Relaxed surfaces of AgGaO2 (R-3m)

Miller indices refer to the conventional cell with roughly a = 3.0 Å, c = 18.4 Å. A slab's termination, or an adsorbate's site, needn't be the most stable one. Unless it was free, the lattice is the bulk crystal's, which may come from another functional.

A (01-12) slab (6 Ag, 6 Ga and 12 O atoms), relaxed in r2SCAN+rVV10:
24
Lattice="2.9709 0 0 0 6.428 0 0 0 27.9154" pbc="T T F"
O 0 3.081 7.227
Ag 0 5.117 7.746
Ga 1.485 2.089 7.85
O 0 0.746 8.236
O 1.485 2.381 9.755
Ga 0 1.16 10.229
Ag 1.485 4.404 10.257
O 1.485 6.415 10.777
O 0 1.663 12.168
Ga 1.485 0.481 12.722
Ag 0 3.683 12.72
O 0 5.705 13.265
O 1.485 0.972 14.65
Ag 1.485 2.994 15.195
Ga 0 6.195 15.193
O 1.485 5.014 15.747
O 0 0.262 17.138
Ag 0 2.273 17.659
Ga 1.485 5.517 17.686
O 0 4.296 18.16
O 1.485 5.931 19.679
Ga 0 4.588 20.066
Ag 1.485 1.56 20.169
O 1.485 3.596 20.688

A (01-12) slab (9 Ag, 9 Ga and 18 O atoms), relaxed in r2SCAN+rVV10 with the first 12 atoms held:
36
Lattice="2.9709 0 0 0 6.428 0 0 0 35.3542" pbc="T T F"
O 1.485 0.977 14.639
Ag 1.485 2.995 15.197
Ga 0 6.209 15.197
O 1.485 5.013 15.756
O 0 0.291 17.118
Ag 0 2.309 17.677
Ga 1.485 5.523 17.677
O 0 4.326 18.236
O 1.485 6.032 19.598
Ag 1.485 1.622 20.157
Ga 0 4.836 20.157
O 1.485 3.64 20.715
O 0 3.079 7.223
Ag 0 5.115 7.742
Ga 1.485 2.087 7.846
O 0 0.743 8.232
O 1.485 2.38 9.752
Ga 0 1.159 10.226
Ag 1.485 4.403 10.253
O 1.485 6.413 10.775
O 0 1.663 12.164
Ga 1.485 0.481 12.719
Ag 0 3.683 12.72
O 0 5.705 13.268
O 0 5.341 22.086
Ag 0 0.935 22.635
Ga 1.485 4.137 22.635
O 0 2.954 23.19
O 1.485 4.632 24.579
Ag 1.485 0.214 25.101
Ga 0 3.458 25.128
O 1.485 2.237 25.603
O 0 3.874 27.122
Ga 1.485 2.53 27.509
Ag 0 5.93 27.613
O 0 1.538 28.132
